Relaxed surfaces of CaScS2 (R-3m)

Miller indices refer to the conventional cell with roughly a = 3.8 Å, c = 19.2 Å. A slab's termination, or an adsorbate's site, needn't be the most stable one. Unless it was free, the lattice is the bulk crystal's, which may come from another functional.

A (10-14) slab (5 Ca, 10 S and 5 Sc atoms), relaxed in r2SCAN:
20
Lattice="3.8074 0 0 0 7.7289 0 0 0 26.0033" pbc="T T F"
S 0 4.168 7.443
S 0 0.047 7.527
Ca 1.904 2.083 7.594
Sc 1.904 5.997 7.802
Sc 0 0.103 10.236
S 1.904 1.943 10.338
Ca 0 3.965 10.283
S 1.904 6.001 10.283
S 0 0.164 12.926
Sc 1.904 1.989 13.002
Ca 1.904 5.853 13.002
S 0 3.814 13.077
Ca 0 0.013 15.721
S 1.904 2.034 15.665
S 1.904 5.706 15.72
Sc 0 3.875 15.767
Sc 1.904 5.71 18.201
Ca 1.904 1.895 18.409
S 0 3.931 18.477
S 0 7.539 18.561

A (10-14) slab with S4Sc2 beyond the crystal's formula (8 Ca, 20 S and 10 Sc atoms), relaxed in r2SCAN:
38
Lattice="7.6147 0 0 0 7.7289 0 0 0 26.0033" pbc="T T F"
Ca 1.904 2.157 7.504
S 0.044 4.313 7.465
S 3.763 4.313 7.465
S 0.026 0.061 7.664
S 3.781 0.061 7.664
Sc 1.904 6.027 7.795
Sc 5.711 6.04 7.771
Ca 3.839 3.933 10.222
Ca 7.584 3.933 10.222
Sc 3.825 0.171 10.291
Sc 7.597 0.171 10.291
S 1.904 1.962 10.315
S 1.904 6.023 10.292
S 5.711 6.021 10.263
S 5.711 1.934 10.384
S 0.003 0.156 12.951
S 3.805 0.156 12.951
Sc 1.904 1.989 13.002
Sc 5.711 1.989 13.002
Ca 1.904 5.853 13.002
Ca 5.711 5.853 13.002
S 0.003 3.822 13.052
S 3.805 3.822 13.052
S 5.711 2.043 15.619
S 1.904 2.016 15.688
Sc 3.825 3.807 15.712
Sc 7.597 3.807 15.712
S 1.904 5.684 15.711
S 5.711 5.685 15.74
Ca 3.839 0.045 15.781
Ca 7.584 0.045 15.781
Sc 1.904 5.679 18.208
Sc 5.711 5.667 18.232
S 0.026 3.917 18.34
S 3.781 3.917 18.34
Ca 1.904 1.821 18.499
S 0.044 7.394 18.539
S 3.763 7.394 18.539

A (10-14) slab with S8Sc4 beyond the crystal's formula (6 Ca, 20 S and 10 Sc atoms), relaxed in r2SCAN:
36
Lattice="7.6147 0 0 3.8074 7.7289 0 0 0 26.0033" pbc="T T F"
S 3.722 3.211 7.156
S 7.7 3.331 7.489
Ca 9.656 5.393 7.561
Sc 1.938 1.58 7.743
S 7.704 7.563 7.713
S 11.349 7.621 7.662
Sc 5.655 1.732 7.778
S 1.874 1.601 10.242
Ca 7.554 3.733 10.208
Sc 3.821 7.465 10.242
S 5.725 1.613 10.27
Sc 7.595 7.504 10.272
S 9.506 5.723 10.368
S 5.714 5.769 10.427
S 7.626 7.537 12.895
S 3.801 7.581 12.939
Ca 1.964 1.872 12.988
Ca 5.651 1.879 13.015
Sc 5.711 5.74 13.002
Sc 9.518 5.74 13.002
S 3.796 3.943 13.108
S 7.621 3.9 13.064
S 5.709 5.711 15.577
S 9.531 5.757 15.635
S 1.89 2.139 15.733
Sc 3.827 3.976 15.731
Ca 0.061 0.018 15.795
S 5.741 2.151 15.761
Sc 7.601 4.015 15.761
Sc 1.96 2.019 18.225
Sc 5.677 2.171 18.26
S 3.718 3.917 18.29
S 7.687 3.859 18.341
Ca 9.38 6.087 18.442
S 7.529 0.42 18.514
S 3.893 0.54 18.847
